Relaxed point defects in In4Sn3O12 (P-1)

Each is one defect in a periodic cell, named by the atoms that it adds and removes. Nearby atoms may have rearranged, and its site needn't be the most stable one. Unless it was free, the lattice is the bulk crystal's, which may come from another functional.

One interstitial Sn atom (In24O72Sn19, charge +4), loosely relaxed in r2SCAN:
115
Lattice="-7.1883 6.1933 -0.009 2.0948 2.4185 -12.0969 -11.3367 -6.1997 -0.0059" pbc="T T T"
O -9.962 -2.72 -11.898
O -4.853 3.366 -11.674
O -2.648 4.765 -11.674
O -8.814 4.88 -11.665
O -11.048 3.402 -11.566
In -5.742 -1.787 -11.502
O -7.859 -0.935 -11.451
In -0.768 3.821 -11.505
In -6.737 4.24 -11.432
Sn -5.709 7.484 -11.065
O -13.006 1.425 -10.992
O -0.576 1.666 -10.958
Sn -4.698 1.393 -10.923
O -6.781 1.775 -10.87
Sn -11.013 1.584 -10.606
O -4.451 -0.481 -10.173
O -10.505 -0.389 -10.244
O -5.424 5.694 -10.185
O -15.726 2.246 -9.852
In -3.635 4.447 -9.858
In -9.733 4.55 -9.826
O -3.295 2.29 -9.732
In -8.481 -1.812 -9.631
O -6.358 -2.388 -9.489
O -9.528 2.356 -9.522
O -7.424 3.945 -9.383
O -1.138 3.866 -9.431
Sn -13.873 1.781 -9.096
Sn -7.585 1.93 -8.972
Sn -1.428 1.873 -8.992
O -11.879 1.402 -8.658
O -14.141 -0.167 -8.603
O -1.838 -0.076 -8.566
O -5.656 1.434 -8.582
O -7.907 -0.084 -8.538
O 0.477 1.389 -8.516
In -11.632 -0.8 -8.288
In -5.462 -0.733 -8.259
In -6.459 5.451 -8.238
O -9.755 -1.967 -7.973
O -10.821 4.249 -7.977
O -4.617 4.246 -7.949
O -14.613 2.101 -7.193
In -10.548 2.316 -7.187
In -9.604 -3.912 -7.104
O -8.379 2.074 -7.079
O -2.247 2.169 -7.142
In -4.41 2.307 -7.14
Sn -14.819 -0.667 -6.66
Sn -8.635 -0.644 -6.663
Sn -9.678 5.513 -6.684
O -6.64 -1.366 -6.607
O -12.798 -1.32 -6.577
O -10.48 0.205 -6.614
O -7.654 4.872 -6.57
O -4.308 0.205 -6.534
O -5.303 6.399 -6.47
O -12.141 2.212 -5.65
O -5.948 2.211 -5.576
O -11.113 -3.988 -5.502
Sn -6.774 -3.117 -5.457
O -8.795 -2.464 -5.54
O -9.79 3.738 -5.548
O -3.616 3.783 -5.503
Sn -7.766 3.096 -5.435
Sn -1.62 3.061 -5.447
In -11.989 0.129 -5.013
In -5.846 0.11 -4.969
O -8.009 0.247 -4.967
O -1.877 0.342 -5.03
O -14.168 0.311 -4.934
In -6.896 6.294 -4.932
O -5.641 -1.83 -4.16
O -11.838 -1.816 -4.144
O -6.623 4.361 -4.142
In -4.793 3.149 -3.851
In -10.987 3.159 -3.881
In -9.96 -2.983 -3.829
O -10.734 1.028 -3.592
O -2.349 2.502 -3.571
O -7.454 -3.616 -3.513
O -16.903 1.008 -3.468
O -4.6 0.983 -3.529
O -8.418 2.492 -3.544
Sn -8.829 0.544 -3.118
Sn -2.67 0.486 -3.138
Sn -14.91 0.629 -3.031
O -9.119 -1.449 -2.679
O -10.021 4.664 -2.737
O -15.234 -1.396 -2.627
O -0.727 0.061 -2.589
In -13.111 -1.97 -2.483
O -6.962 0.126 -2.377
In -6.624 -2.032 -2.252
O -13.055 0.165 -2.276
In -7.711 4.06 -2.294
O -11.088 -3.395 -1.872
O -12.022 2.917 -1.935
O -5.806 2.896 -1.937
Sn -10.579 -5.368 -1.511
O -3.477 0.639 -1.24
O -9.681 0.749 -1.152
Sn -5.559 1.023 -1.185
O -15.774 0.984 -1.134
Sn -11.736 1.127 -1.056
O -13.736 -2.853 -0.667
In -3.52 -1.824 -0.679
In -15.852 -1.997 -0.614
In -9.491 -1.407 -0.605
O -6.396 5.208 -0.554
O -8.632 3.731 -0.455
O -7.61 -2.35 -0.437
O -5.405 -0.951 -0.435
O -11.634 -1.067 -0.22
Sn -11.845 -3.103 -0.01

One interstitial Sn atom (In24O72Sn19, charge +2), loosely relaxed in r2SCAN:
115
Lattice="-7.1883 6.1933 -0.009 2.0948 2.4185 -12.0969 -11.3367 -6.1997 -0.0059" pbc="T T T"
O -7.815 -1.324 -11.774
O -10.102 -2.961 -11.671
O -4.876 3.321 -11.66
In -0.593 4.375 -11.666
O -11.026 3.366 -11.597
O -8.823 4.854 -11.637
O -2.651 4.891 -11.621
In -6.814 4.088 -11.462
In -12.906 4.257 -11.516
Sn -5.621 7.145 -11.363
Sn -4.782 1.308 -10.991
Sn -10.943 1.371 -10.941
O -13.056 1.593 -10.948
O -6.89 1.56 -10.888
O -0.467 1.401 -10.754
O -5.521 5.553 -10.171
O -10.586 -0.521 -10.145
O -4.457 -0.521 -10.149
In -8.485 -1.263 -9.879
O -15.833 1.948 -9.868
In -9.818 4.402 -9.851
In -3.709 4.422 -9.886
O -3.381 2.273 -9.776
Sn -10.432 -3.24 -9.574
O -9.569 2.201 -9.618
O -6.543 -2.28 -9.458
O -0.983 3.732 -9.443
O -7.461 3.904 -9.394
Sn -13.88 1.859 -9.079
Sn -1.655 1.718 -8.987
Sn -7.613 1.948 -8.969
O -14.101 -0.196 -8.629
O -5.68 1.432 -8.572
O -11.937 1.471 -8.6
O -9.024 5.986 -8.547
O -7.921 -0.007 -8.413
In -11.786 -0.635 -8.274
O 0.357 1.5 -8.276
In -5.463 -0.753 -8.23
In -6.511 5.42 -8.217
O -9.656 -2.117 -8.067
O -10.837 4.214 -7.946
O -4.639 4.23 -7.947
In -10.57 2.278 -7.188
O -14.592 2.082 -7.147
O -2.306 2.137 -7.119
O -8.414 2.156 -7.086
In -4.463 2.297 -7.093
In -9.51 -3.973 -6.821
Sn -14.811 -0.704 -6.67
O -12.807 -1.368 -6.584
O -6.634 -1.375 -6.554
Sn -8.614 -0.658 -6.581
O -10.475 0.124 -6.631
Sn -9.698 5.483 -6.619
O -4.326 0.183 -6.506
O -7.663 4.89 -6.526
O -5.321 6.337 -6.467
O -12.085 2.192 -5.606
O -8.783 -2.44 -5.497
O -5.948 2.208 -5.53
O -9.787 3.746 -5.497
O -3.618 3.75 -5.504
O -11.134 -3.99 -5.444
Sn -13.89 3.063 -5.421
Sn -7.762 3.093 -5.412
Sn -1.633 3.065 -5.387
O -14.181 0.339 -5.006
O -1.881 0.363 -4.979
In -12.002 0.134 -4.933
In -5.82 0.124 -4.872
O -7.983 0.317 -4.948
In -6.898 6.327 -4.828
O -11.817 -1.795 -4.16
O -6.59 4.382 -4.152
O -5.577 -1.826 -4.128
In -9.954 -2.963 -3.779
In -10.918 3.169 -3.811
In -4.739 3.18 -3.796
O -10.648 1.033 -3.605
O -7.38 -3.636 -3.51
O -4.526 1.031 -3.5
O -16.866 1.066 -3.481
O -8.403 2.536 -3.519
O -2.276 2.561 -3.459
Sn -14.917 0.582 -3.075
Sn -8.762 0.566 -3.047
Sn -2.615 0.562 -3.05
O -15.135 -1.427 -2.705
O -8.973 -1.446 -2.685
O -9.976 4.739 -2.66
O -0.671 0.212 -2.489
O -12.993 0.217 -2.435
O -6.845 0.176 -2.42
In -7.667 4.162 -2.35
In -12.823 -1.968 -2.269
In -6.624 -2.024 -2.234
O -11.019 -3.205 -1.93
O -11.969 2.931 -1.914
O -5.784 2.936 -1.907
Sn -10.609 -5.078 -1.255
O -15.715 0.809 -1.167
O -9.621 0.751 -1.168
O -3.422 0.767 -1.135
Sn -11.696 1.09 -1.097
Sn -5.517 1.075 -1.128
In -15.827 -1.781 -0.683
In -9.696 -1.744 -0.666
O -6.396 5.261 -0.684
In -3.522 -1.842 -0.615
O -8.633 3.545 -0.594
O -13.772 -2.371 -0.454
O -7.625 -2.421 -0.44
O -11.601 -0.911 -0.409
O -5.395 -0.945 -0.438

One interstitial In atom (In25O72Sn18, charge +3), loosely relaxed in r2SCAN:
115
Lattice="-7.1883 6.1933 -0.009 2.0948 2.4185 -12.0969 -11.3367 -6.1997 -0.0059" pbc="T T T"
O -9.97 -2.815 -11.871
O -4.859 3.363 -11.678
O -2.654 4.754 -11.671
O -8.815 4.866 -11.66
In -5.756 -1.79 -11.495
O -7.796 -0.978 -11.458
O -11.07 3.408 -11.549
In -0.743 3.855 -11.505
In -6.737 4.247 -11.44
Sn -5.713 7.516 -11.08
O -13.026 1.441 -10.979
Sn -4.71 1.39 -10.932
O -0.606 1.651 -10.949
O -6.791 1.766 -10.875
Sn -11.021 1.566 -10.621
O -4.458 -0.475 -10.167
O -10.54 -0.388 -10.187
O -5.429 5.713 -10.195
In -3.637 4.452 -9.86
O -15.737 2.24 -9.814
In -9.752 4.541 -9.83
In -8.511 -1.801 -9.661
O -3.328 2.285 -9.71
O -6.37 -2.38 -9.461
O -9.538 2.352 -9.526
O -7.423 3.943 -9.39
O -1.163 3.863 -9.431
Sn -13.874 1.796 -9.083
Sn -7.597 1.927 -8.979
Sn -1.443 1.87 -9.001
O -14.144 -0.161 -8.604
O -1.849 -0.082 -8.571
O -11.89 1.421 -8.644
O -5.676 1.428 -8.569
O -7.92 -0.085 -8.536
O 0.457 1.391 -8.504
In -11.634 -0.793 -8.295
In -5.473 -0.736 -8.257
In -6.464 5.457 -8.251
O -9.752 -1.973 -7.968
O -10.825 4.248 -7.97
O -4.623 4.248 -7.956
O -14.614 2.094 -7.175
In -10.553 2.314 -7.185
In -9.603 -3.913 -7.111
O -8.384 2.087 -7.084
O -2.248 2.158 -7.137
In -4.41 2.305 -7.15
Sn -14.818 -0.664 -6.668
Sn -8.639 -0.651 -6.661
Sn -9.679 5.512 -6.684
O -6.641 -1.367 -6.596
O -12.796 -1.322 -6.584
O -10.48 0.205 -6.611
O -7.654 4.872 -6.576
O -4.31 0.204 -6.534
O -5.304 6.396 -6.481
O -12.14 2.214 -5.639
O -5.946 2.213 -5.578
O -11.112 -3.988 -5.504
O -8.797 -2.461 -5.532
O -9.79 3.738 -5.542
O -3.614 3.784 -5.514
Sn -6.775 -3.119 -5.448
Sn -7.765 3.097 -5.434
Sn -1.616 3.067 -5.447
In -11.99 0.129 -5.005
In -5.846 0.111 -4.961
O -14.166 0.317 -4.951
O -8.008 0.259 -4.972
O -1.872 0.331 -5.027
In -6.891 6.296 -4.935
O -5.634 -1.831 -4.154
O -11.841 -1.811 -4.146
O -6.619 4.361 -4.149
In -10.981 3.152 -3.868
In -4.782 3.152 -3.853
In -9.958 -2.99 -3.821
O -10.712 1.026 -3.608
O -2.335 2.502 -3.573
O -7.451 -3.623 -3.513
O -16.891 0.988 -3.482
O -4.579 0.989 -3.545
O -8.407 2.499 -3.537
Sn -8.813 0.547 -3.108
Sn -2.659 0.489 -3.132
Sn -14.907 0.613 -3.044
O -15.223 -1.404 -2.654
O -9.094 -1.446 -2.68
O -10.021 4.667 -2.73
O -0.717 0.066 -2.585
In -13.082 -1.981 -2.452
O -6.928 0.131 -2.399
O -13.043 0.171 -2.313
In -7.692 4.07 -2.289
In -6.621 -2.037 -2.249
O -11.049 -3.395 -1.927
O -12.016 2.898 -1.924
O -5.798 2.89 -1.943
Sn -10.57 -5.35 -1.497
O -3.469 0.647 -1.237
O -9.653 0.763 -1.161
Sn -5.548 1.025 -1.176
O -15.753 0.969 -1.148
Sn -11.732 1.094 -1.039
O -13.8 -2.811 -0.659
In -3.521 -1.831 -0.671
In -15.838 -1.994 -0.62
In -9.519 -1.443 -0.606
O -6.374 5.202 -0.571
O -8.631 3.744 -0.46
O -7.605 -2.34 -0.438
O -5.4 -0.948 -0.43
O -11.629 -0.973 -0.248
In -11.846 -3.104 -0.009

O in place of one Sn atom (In24O73Sn17, charge +2, atomic moments summing to 1.7 μB), loosely relaxed in r2SCAN:
114
Lattice="-7.1883 6.1933 -0.009 2.0948 2.4185 -12.0969 -11.3367 -6.1997 -0.0059" pbc="T T T"
O -4.885 3.33 -11.752
O -11.086 3.314 -11.704
O -8.781 4.714 -11.73
O -10.013 -2.87 -11.61
O -7.825 -1.329 -11.647
O -2.612 4.917 -11.56
In -12.943 4.22 -11.478
In -6.694 4.276 -11.426
In -0.516 4.292 -11.42
Sn -10.933 1.313 -11.007
Sn -4.775 1.308 -10.972
O -6.86 1.667 -11.032
O -0.698 1.521 -10.94
O -13.012 1.567 -10.907
Sn -5.782 7.514 -10.937
O -4.41 -0.551 -10.207
O -10.617 -0.521 -10.165
O -5.436 5.656 -10.161
In -9.763 4.405 -9.866
In -8.761 -1.777 -9.828
O -9.587 2.225 -9.782
In -3.586 4.453 -9.783
O -15.764 2.206 -9.65
O -3.411 2.251 -9.731
O -6.444 -2.341 -9.441
O -1.239 3.843 -9.408
O -7.431 3.873 -9.447
Sn -7.674 1.847 -9.116
Sn -13.836 1.841 -9.029
Sn -1.491 1.834 -9.049
O -5.733 1.359 -8.655
O -14.171 -0.142 -8.568
O -8.023 -0.117 -8.61
O 0.431 1.366 -8.569
O -9.031 6.039 -8.616
O -11.932 1.371 -8.501
In -11.666 -0.779 -8.256
In -5.482 -0.803 -8.313
In -6.525 5.407 -8.246
O -10.826 4.202 -7.979
O -9.792 -1.974 -7.938
O -4.647 4.209 -7.947
O -8.473 2.266 -7.291
In -9.594 -3.928 -7.178
In -10.625 2.273 -7.151
In -4.422 2.259 -7.231
O -14.595 2.085 -7.106
O -2.263 2.073 -7.137
Sn -14.84 -0.68 -6.674
Sn -8.663 -0.651 -6.678
Sn -9.66 5.494 -6.688
O -12.813 -1.363 -6.562
O -6.647 -1.406 -6.622
O -4.31 0.177 -6.58
O -10.505 0.19 -6.5
O -7.661 4.847 -6.532
O -5.335 6.379 -6.544
O -11.132 -4.001 -5.563
O -5.873 2.273 -5.587
O -9.821 3.714 -5.558
O -8.771 -2.407 -5.49
Sn -7.805 2.91 -5.473
O -3.602 3.753 -5.526
O -12.098 2.156 -5.401
Sn -13.968 3.038 -5.412
Sn -1.625 3.046 -5.439
O -7.96 0.632 -5.258
In -5.935 0.098 -5.141
O -14.211 0.31 -5.001
In -12.043 0.06 -4.944
O -1.898 0.294 -4.944
In -6.875 6.282 -4.933
O -5.684 -1.793 -4.175
O -11.795 -1.845 -4.12
O -6.676 4.337 -4.113
In -9.91 -3.028 -3.825
In -10.932 3.259 -3.83
In -4.791 3.265 -3.846
O -4.61 0.939 -3.578
O -16.874 1.013 -3.591
O -7.411 -3.675 -3.483
O -2.364 2.52 -3.52
O -8.615 2.715 -3.519
O -10.622 0.974 -3.367
Sn -14.973 0.551 -3.084
Sn -2.535 0.551 -2.993
O -5.787 0.44 -2.798
O -9.389 0.677 -2.768
O -15.141 -1.445 -2.675
O -8.78 -1.543 -2.595
O -10.071 4.791 -2.625
O -13.007 0.203 -2.536
O -0.635 0.179 -2.398
In -12.84 -2.036 -2.26
In -6.612 -2.051 -2.25
In -7.577 4.171 -2.176
O -11.983 2.927 -1.951
O -10.976 -3.273 -1.934
O -5.735 2.963 -1.888
O -9.637 0.825 -1.393
O -15.784 0.785 -1.168
O -3.356 0.94 -1.152
Sn -10.67 -5.112 -1.081
Sn -11.797 1.07 -1.132
Sn -5.383 1.185 -0.913
In -9.689 -1.865 -0.64
In -15.844 -1.757 -0.62
In -10.723 4.314 -0.613
O -11.566 -0.917 -0.527
O -5.442 -0.923 -0.489
O -7.589 -2.482 -0.438
O -13.773 -2.42 -0.446
O -8.629 3.714 -0.445
O -6.434 5.252 -0.42

O in place of one Sn atom (In24O73Sn17, charge -2), loosely relaxed in r2SCAN:
114
Lattice="-7.1883 6.1933 -0.009 2.0948 2.4185 -12.0969 -11.3367 -6.1997 -0.0059" pbc="T T T"
O -10.04 -2.895 -11.706
O -7.824 -1.395 -11.674
O -11.041 3.327 -11.701
O -4.841 3.374 -11.651
O -2.644 4.876 -11.69
O -8.852 4.874 -11.637
In -12.92 4.239 -11.465
In -0.558 4.248 -11.502
In -6.755 4.243 -11.447
Sn -10.891 1.303 -11.061
O -6.853 1.711 -11.035
Sn -5.762 7.521 -10.988
Sn -4.789 1.348 -10.945
O -12.951 1.467 -10.909
O -0.67 1.567 -10.946
O -10.612 -0.525 -10.25
O -4.484 -0.519 -10.168
O -5.463 5.665 -10.199
In -9.819 4.437 -9.852
In -3.612 4.416 -9.889
In -8.749 -1.759 -9.785
O -15.698 2.196 -9.758
O -9.63 2.216 -9.712
O -3.377 2.227 -9.726
O -1.289 3.858 -9.49
O -13.493 3.734 -9.449
O -7.471 3.876 -9.436
Sn -13.788 1.773 -9.051
Sn -7.671 1.828 -9.091
Sn -1.46 1.856 -9.056
O -7.705 -0.164 -8.961
O -14.185 -0.196 -8.666
O -5.695 1.498 -8.657
O -1.863 -0.11 -8.598
O 0.45 1.356 -8.557
O -11.902 1.236 -8.378
In -11.615 -0.866 -8.307
In -5.669 -0.738 -8.297
In -6.505 5.421 -8.274
O -9.964 -2.083 -8.115
O -10.822 4.223 -7.97
O -4.641 4.259 -7.975
In -9.57 -3.861 -7.155
O -8.421 2.238 -7.22
O -2.23 2.203 -7.169
In -10.561 2.294 -7.189
In -4.41 2.32 -7.217
O -14.533 1.935 -7.147
Sn -14.812 -0.566 -6.712
Sn -9.695 5.516 -6.709
O -12.779 -1.239 -6.553
O -4.287 0.265 -6.614
O -7.67 4.89 -6.574
O -6.449 -1.389 -6.483
O -5.339 6.4 -6.522
O -10.308 0.321 -6.218
O -9.051 -0.327 -5.962
O -11.186 -3.991 -5.551
O -5.988 2.196 -5.601
O -3.627 3.792 -5.562
O -8.755 -2.851 -5.478
O -12.122 2.214 -5.529
Sn -7.802 3.087 -5.458
Sn -1.623 3.142 -5.45
O -9.808 3.75 -5.521
Sn -6.778 -3.103 -5.446
In -5.851 0.084 -5.055
O -1.874 0.286 -4.993
O -8.227 0.486 -5.022
O -14.218 0.288 -4.938
In -6.872 6.347 -4.921
In -12.065 0.174 -4.811
O -6.639 4.389 -4.168
O -11.793 -1.798 -4.142
O -5.626 -1.772 -4.066
In -4.774 3.177 -3.864
In -9.936 -3.016 -3.833
In -10.988 3.222 -3.827
O -4.526 1.025 -3.653
O -16.891 1.01 -3.487
O -8.397 2.558 -3.508
O -2.266 2.559 -3.537
O -10.73 1.082 -3.442
O -14.489 2.518 -3.412
Sn -2.627 0.565 -3.092
Sn -14.956 0.571 -3.034
Sn -8.807 0.603 -2.983
O -15.183 -1.455 -2.698
O -9.018 -1.42 -2.669
O -10.017 4.752 -2.674
O -6.868 0.222 -2.452
O -13.011 0.168 -2.439
O -0.695 0.201 -2.447
In -12.819 -2.033 -2.279
In -7.659 4.187 -2.254
In -6.648 -2 -2.215
O -5.809 2.932 -1.959
O -10.974 -3.266 -1.931
O -11.983 2.964 -1.892
O -3.439 0.861 -1.211
Sn -10.661 -5.131 -1.137
O -15.745 0.764 -1.127
O -9.59 0.909 -1.138
Sn -11.673 1.108 -1.139
Sn -5.52 1.102 -1.123
In -15.853 -1.823 -0.652
In -9.693 -1.875 -0.609
In -3.526 -1.829 -0.617
O -13.772 -2.461 -0.507
O -11.552 -0.922 -0.5
O -5.428 -0.914 -0.47
O -8.629 3.745 -0.46
O -6.42 5.239 -0.504
O -7.623 -2.452 -0.428

O in place of one Sn atom (In24O73Sn17, charge -4), loosely relaxed in r2SCAN:
114
Lattice="-7.1883 6.1933 -0.009 2.0948 2.4185 -12.0969 -11.3367 -6.1997 -0.0059" pbc="T T T"
O -10.033 -2.901 -11.715
O -7.823 -1.36 -11.689
O -11.027 3.333 -11.701
O -2.639 4.884 -11.67
O -4.796 3.371 -11.561
O -8.813 4.838 -11.643
In -12.914 4.242 -11.5
In -6.726 4.205 -11.458
In -0.546 4.247 -11.469
Sn -10.926 1.324 -11
O -13.004 1.527 -11.014
O -6.818 1.681 -11.014
Sn -5.752 7.505 -10.984
Sn -4.759 1.335 -10.914
O -0.65 1.575 -10.926
O -10.59 -0.526 -10.261
O -4.451 -0.541 -10.174
O -5.437 5.661 -10.191
In -9.783 4.414 -9.852
In -3.583 4.411 -9.869
In -8.714 -1.752 -9.799
O -15.67 2.173 -9.811
O -9.539 2.225 -9.781
O -3.354 2.2 -9.656
O -6.334 -2.433 -9.483
O -1.291 3.863 -9.469
O -7.418 3.864 -9.441
Sn -13.784 1.784 -9.113
Sn -7.642 1.813 -9.073
Sn -1.423 1.851 -9.027
O -7.682 -0.174 -8.935
O -14.143 -0.181 -8.683
O -11.85 1.357 -8.659
O -5.661 1.467 -8.662
O -9.041 6.062 -8.599
O 0.467 1.295 -8.54
O -10.011 -2.263 -8.281
In -11.542 -0.837 -8.28
In -5.627 -0.764 -8.307
In -6.486 5.378 -8.25
O -10.794 4.182 -7.978
O -4.599 4.261 -7.975
O -8.385 2.314 -7.251
O -14.485 1.924 -7.175
In -10.564 2.247 -7.19
In -4.349 2.304 -7.249
In -9.539 -3.884 -7.148
O -2.194 2.193 -7.147
O -10.194 0.195 -6.94
Sn -14.772 -0.557 -6.727
Sn -9.655 5.442 -6.692
O -12.786 -1.247 -6.579
O -4.238 0.234 -6.625
O -6.383 -1.433 -6.51
O -7.64 4.873 -6.537
O -5.304 6.394 -6.513
O -5.836 2.313 -5.685
O -11.187 -3.991 -5.554
O -10.249 -0.354 -5.578
O -8.714 -2.828 -5.517
O -12.08 2.185 -5.53
Sn -13.926 3.08 -5.461
O -9.783 3.682 -5.516
O -3.583 3.838 -5.548
Sn -7.779 2.894 -5.382
Sn -1.622 3.161 -5.439
In -5.837 0.101 -5.09
O -1.886 0.249 -4.969
O -14.207 0.319 -4.95
In -6.881 6.302 -4.93
O -7.81 0.8 -4.849
In -12.076 0.166 -4.746
O -11.886 -1.846 -4.08
O -5.593 -1.772 -4.069
O -6.658 4.335 -4.137
In -9.959 -2.961 -3.904
In -4.761 3.169 -3.886
In -10.937 3.225 -3.783
O -16.888 1.031 -3.557
O -4.573 1.008 -3.613
O -2.328 2.545 -3.531
O -14.457 2.523 -3.432
O -8.595 2.679 -3.353
O -10.77 1.089 -3.303
Sn -14.972 0.585 -3.06
Sn -8.76 0.62 -3.066
Sn -2.654 0.571 -3.082
O -15.214 -1.444 -2.706
O -9.009 -1.414 -2.736
O -10.077 4.805 -2.611
O -0.696 0.224 -2.456
O -13.051 0.158 -2.424
In -12.84 -2.054 -2.234
In -6.63 -1.998 -2.222
O -6.909 0.173 -2.24
In -7.655 4.217 -2.228
O -10.957 -3.255 -1.954
O -5.81 2.914 -1.948
O -11.992 2.97 -1.852
O -15.768 0.82 -1.173
O -3.429 0.901 -1.187
Sn -11.637 1.077 -1.172
Sn -10.668 -5.1 -1.139
O -9.545 0.791 -1.118
Sn -5.503 1.093 -1.084
In -15.87 -1.85 -0.678
In -3.523 -1.856 -0.579
In -9.67 -1.809 -0.645
O -13.792 -2.481 -0.486
O -11.581 -0.95 -0.504
O -6.427 5.248 -0.533
O -7.612 -2.444 -0.438
O -5.381 -0.915 -0.374
O -8.622 3.738 -0.434

O in place of one Sn atom (In24O73Sn17, charge +3, atomic moments summing to 0.8 μB), loosely relaxed in r2SCAN:
114
Lattice="-7.1883 6.1933 -0.009 2.0948 2.4185 -12.0969 -11.3367 -6.1997 -0.0059" pbc="T T T"
O -4.896 3.316 -11.774
O -7.819 -1.354 -11.662
O -11.06 3.309 -11.664
O -8.762 4.694 -11.714
O -10.016 -2.867 -11.613
O -2.626 4.936 -11.56
In -12.938 4.201 -11.479
In -6.689 4.269 -11.386
In -0.531 4.295 -11.433
Sn -10.925 1.308 -10.983
Sn -4.765 1.305 -11.004
O -6.851 1.663 -11.026
O -0.705 1.531 -10.944
O -13.002 1.568 -10.897
Sn -5.789 7.5 -10.948
O -4.414 -0.552 -10.227
O -10.639 -0.528 -10.16
O -5.443 5.637 -10.15
In -8.797 -1.815 -9.873
In -9.769 4.398 -9.865
In -3.575 4.454 -9.779
O -15.768 2.18 -9.656
O -9.591 2.204 -9.694
O -3.432 2.245 -9.737
O -6.45 -2.343 -9.442
O -7.451 3.836 -9.386
O -1.267 3.841 -9.414
Sn -7.665 1.808 -9.104
Sn -1.504 1.83 -9.058
Sn -13.838 1.844 -9.026
O -8.069 -0.148 -8.653
O -5.754 1.326 -8.615
O 0.419 1.351 -8.58
O -9.037 6.037 -8.626
O -14.172 -0.14 -8.547
O -11.943 1.38 -8.477
In -11.708 -0.776 -8.269
In -5.468 -0.824 -8.324
In -6.52 5.405 -8.24
O -9.832 -2.024 -7.974
O -10.811 4.188 -7.984
O -4.649 4.211 -7.944
In -9.594 -3.96 -7.198
In -4.443 2.267 -7.22
O -14.598 2.116 -7.104
O -8.376 2.093 -7.12
O -2.272 2.063 -7.141
In -10.617 2.262 -7.13
Sn -8.702 -0.737 -6.764
Sn -14.852 -0.684 -6.658
Sn -9.666 5.523 -6.7
O -12.829 -1.37 -6.558
O -6.668 -1.38 -6.633
O -4.315 0.183 -6.6
O -10.515 0.161 -6.532
O -7.67 4.851 -6.538
O -5.344 6.374 -6.534
O -11.125 -3.986 -5.573
O -9.823 3.735 -5.601
O -8.765 -2.39 -5.483
O -5.913 2.255 -5.546
O -3.614 3.744 -5.532
O -8.05 0.644 -5.355
O -12.071 2.157 -5.371
Sn -13.954 3.041 -5.404
Sn -1.631 3.038 -5.445
Sn -7.787 3.068 -5.362
In -5.927 0.109 -5.174
In -12.053 0.052 -4.966
O -14.213 0.345 -5.003
O -1.892 0.298 -4.948
In -6.874 6.325 -4.91
O -5.672 -1.771 -4.195
O -11.801 -1.842 -4.125
O -6.623 4.391 -4.106
In -9.917 -3.025 -3.841
In -10.853 3.26 -3.822
In -4.763 3.255 -3.828
O -4.622 0.937 -3.597
O -16.86 1.035 -3.577
O -7.424 -3.635 -3.466
O -2.371 2.526 -3.524
O -8.618 2.721 -3.502
O -10.584 0.916 -3.376
Sn -14.958 0.567 -3.076
Sn -2.55 0.563 -2.994
O -5.811 0.478 -2.832
O -9.36 0.695 -2.777
O -15.112 -1.432 -2.679
O -8.764 -1.495 -2.601
O -10.104 4.826 -2.605
O -12.979 0.223 -2.539
O -0.645 0.189 -2.413
In -12.841 -2.025 -2.266
In -6.537 -2.033 -2.247
In -7.608 4.155 -2.189
O -11.938 2.911 -1.962
O -10.956 -3.256 -1.942
O -5.728 2.983 -1.893
O -9.595 0.864 -1.419
O -15.769 0.774 -1.166
O -3.379 0.967 -1.159
Sn -10.666 -5.122 -1.105
Sn -11.794 1.072 -1.11
Sn -5.402 1.205 -0.923
In -9.687 -1.896 -0.621
In -15.843 -1.74 -0.622
In -10.713 4.319 -0.606
O -7.589 -2.49 -0.469
O -11.532 -0.897 -0.501
O -5.44 -0.922 -0.519
O -13.759 -2.404 -0.446
O -8.634 3.708 -0.429
O -6.446 5.25 -0.437
